Relaxed structures: Sn(100) on YVO4(100) (zircon structure)

The metal film is strained to fit the substrate, and the learned potential PET-MAD placed it. DFT then relaxed the substrate's upper half and the film's two nearest planes, with the rest of the film rigid.

The strained film alone (40 Sn atoms), relaxed in r2SCAN+rVV10:
40
Lattice="6.2718 0 0 0 14.2093 0 0 0 32.0117" pbc="T T F"
Sn 0.795 1.247 17.387
Sn 3.097 4.076 17.371
Sn 4.551 6.901 17.361
Sn 0.599 9.763 17.5
Sn 2.262 12.63 17.543
Sn 5.418 12.572 17.453
Sn 1.442 6.842 17.639
Sn 3.705 9.839 17.619
Sn 3.959 1.155 17.665
Sn 6.2 4.142 17.659
Sn 0.86 1.386 20.384
Sn 3.065 3.942 20.379
Sn 4.617 7.058 20.366
Sn 0.479 9.595 20.452
Sn 5.466 12.472 20.466
Sn 2.214 12.741 20.53
Sn 4.033 1.034 20.598
Sn 6.122 4.256 20.605
Sn 1.567 6.747 20.588
Sn 3.589 9.964 20.555
Sn 4.3 0.882 23.528
Sn 0.85 1.592 23.528
Sn 3.046 3.724 23.528
Sn 5.868 4.434 23.528
Sn 1.791 6.566 23.528
Sn 4.614 7.276 23.528
Sn 0.537 9.407 23.528
Sn 3.359 10.118 23.528
Sn 5.554 12.249 23.528
Sn 2.105 12.96 23.528
Sn 1.164 0.882 26.462
Sn 3.986 1.592 26.462
Sn 6.181 3.724 26.462
Sn 2.732 4.434 26.462
Sn 4.927 6.566 26.462
Sn 1.478 7.276 26.462
Sn 3.673 9.407 26.462
Sn 0.223 10.118 26.462
Sn 2.418 12.249 26.462
Sn 5.241 12.96 26.462

The substrate's slab alone (48 O, 12 V and 12 Y atoms), relaxed in r2SCAN+rVV10:
72
Lattice="6.2718 0 0 0 14.2093 0 0 0 32.0117" pbc="T T F"
O 4.305 0.005 5.5
O 3.535 3.553 5.5
O 4.305 7.109 5.5
O 3.535 10.658 5.5
O 2.007 1.301 6.636
O 5.835 2.253 6.631
O 5.833 4.854 6.629
O 2.008 5.805 6.63
O 2.007 8.405 6.636
O 5.835 9.358 6.631
O 5.833 11.959 6.629
O 2.008 12.909 6.63
V 3.151 0.001 6.69
V 4.69 3.554 6.689
V 3.151 7.105 6.69
V 4.69 10.659 6.689
Y 6.233 0.001 6.82
Y 1.607 3.552 6.821
Y 6.233 7.105 6.82
Y 1.607 10.657 6.821
O 3.634 3.553 8.068
O 4.208 7.101 8.069
O 3.634 10.658 8.068
O 4.208 14.206 8.069
O 0.472 -0.001 9.008
O 1.096 3.552 9.008
O 0.472 7.104 9.008
O 1.096 10.657 9.008
V 1.568 0 10.316
Y 4.704 0 10.316
O 2.658 1.311 10.316
O 5.182 2.241 10.316
V 0 3.552 10.316
Y 3.136 3.552 10.316
O 5.182 4.863 10.316
O 2.658 5.794 10.316
V 1.568 7.105 10.316
Y 4.704 7.105 10.316
O 2.658 8.416 10.316
O 5.182 9.346 10.316
V 0 10.657 10.316
Y 3.136 10.657 10.316
O 5.182 11.968 10.316
O 2.658 12.898 10.316
O 0.469 0 11.624
O 1.098 3.552 11.625
O 0.469 7.105 11.624
O 1.098 10.656 11.625
O 3.635 3.554 12.564
O 4.204 7.101 12.563
O 3.635 10.658 12.564
O 4.204 14.205 12.563
Y 6.231 -0.001 13.813
Y 1.605 3.552 13.813
Y 6.231 7.104 13.813
Y 1.605 10.656 13.813
V 3.149 -0.001 13.942
V 4.688 3.553 13.945
V 3.149 7.104 13.942
V 4.688 10.657 13.945
O 2.005 1.3 13.994
O 5.831 2.252 14.004
O 5.83 4.854 14.004
O 2.005 5.805 14.001
O 2.005 8.405 13.994
O 5.831 9.357 14.004
O 5.83 11.958 14.004
O 2.005 12.91 14.001
O 4.303 0.002 15.132
O 3.529 3.551 15.131
O 4.303 7.107 15.132
O 3.529 10.655 15.131

The strained film alone (40 Sn atoms), relaxed in r2SCAN+rVV10:
40
Lattice="6.2718 0 0 0 14.2093 0 0 0 32.0117" pbc="T T F"
Sn 4.034 1.149 17.262
Sn 0.845 1.36 17.268
Sn 2.779 3.99 17.262
Sn 5.862 4.201 17.268
Sn 1.525 6.832 17.262
Sn 4.608 7.043 17.268
Sn 0.271 9.674 17.262
Sn 3.353 9.885 17.268
Sn 5.288 12.516 17.262
Sn 2.099 12.727 17.268
Sn 4.096 0.972 20.251
Sn 0.797 1.539 20.255
Sn 2.841 3.814 20.251
Sn 5.814 4.38 20.255
Sn 1.587 6.656 20.251
Sn 4.56 7.222 20.255
Sn 0.333 9.498 20.251
Sn 3.305 10.064 20.255
Sn 5.35 12.339 20.251
Sn 2.051 12.906 20.255
Sn 4.16 0.892 23.286
Sn 0.71 1.602 23.286
Sn 2.906 3.734 23.286
Sn 5.728 4.444 23.286
Sn 1.651 6.575 23.286
Sn 4.473 7.286 23.286
Sn 0.397 9.417 23.286
Sn 3.219 10.128 23.286
Sn 5.414 12.259 23.286
Sn 1.965 12.97 23.286
Sn 1.024 0.892 26.219
Sn 3.846 1.602 26.219
Sn 6.042 3.734 26.219
Sn 2.592 4.444 26.219
Sn 4.787 6.576 26.219
Sn 1.338 7.286 26.219
Sn 3.533 9.417 26.219
Sn 0.083 10.128 26.219
Sn 2.278 12.259 26.219
Sn 5.101 12.97 26.219
